Relaxed crystal structures

SrGe2O5 (Pbam), relaxed in r2SCAN:
{"group": "Pbam", "cell": {"a": 7.542, "b": 8.429, "c": 5.832}, "sites": [["Sr", "4g", 0.1368, 0.333, 0], ["Ge", "4e", 0, 0, 0.2494], ["Ge", "4h", 0.108, 0.6445, 0.5], ["O", "4f", 0, 0.5, 0.2988], ["O", "4g", 0.1504, 0.0503, 0], ["O", "4h", 0.1603, 0.0702, 0.5], ["O", "8i", 0.0991, 0.7932, 0.2684]]}

CaSn2O5 (Pbam), relaxed in r2SCAN:
{"group": "Pbam", "cell": {"a": 7.733, "b": 8.81, "c": 6.204}, "sites": [["Ca", "4g", 0.1383, 0.3382, 0], ["Sn", "4e", 0, 0, 0.2442], ["Sn", "4h", 0.1073, 0.6519, 0.5], ["O", "4f", 0, 0.5, 0.2856], ["O", "4g", 0.1628, 0.065, 0], ["O", "4h", 0.1451, 0.0864, 0.5], ["O", "8i", 0.1221, 0.7952, 0.249]]}

MgGe2O5 (Pbam), relaxed in r2SCAN:
{"group": "Pbam", "cell": {"a": 7.336, "b": 7.826, "c": 5.61}, "sites": [["Mg", "4g", 0.1644, 0.3515, 0], ["Ge", "4e", 0, 0, 0.2445], ["Ge", "4h", 0.1174, 0.6499, 0.5], ["O", "4f", 0, 0.5, 0.2821], ["O", "4g", 0.1516, 0.0789, 0], ["O", "4h", 0.1436, 0.0935, 0.5], ["O", "8i", 0.1354, 0.8028, 0.2563]]}

BaSn2O5 (Pbam), relaxed in r2SCAN:
{"group": "Pbam", "cell": {"a": 8.18, "b": 9.165, "c": 6.389}, "sites": [["Ba", "4g", 0.1355, 0.335, 0], ["Sn", "4e", 0, 0, 0.2509], ["Sn", "4h", 0.1091, 0.6462, 0.5], ["O", "4f", 0, 0.5, 0.2997], ["O", "4g", 0.1501, 0.0519, 0], ["O", "4h", 0.1554, 0.0716, 0.5], ["O", "8i", 0.1011, 0.794, 0.266]]}
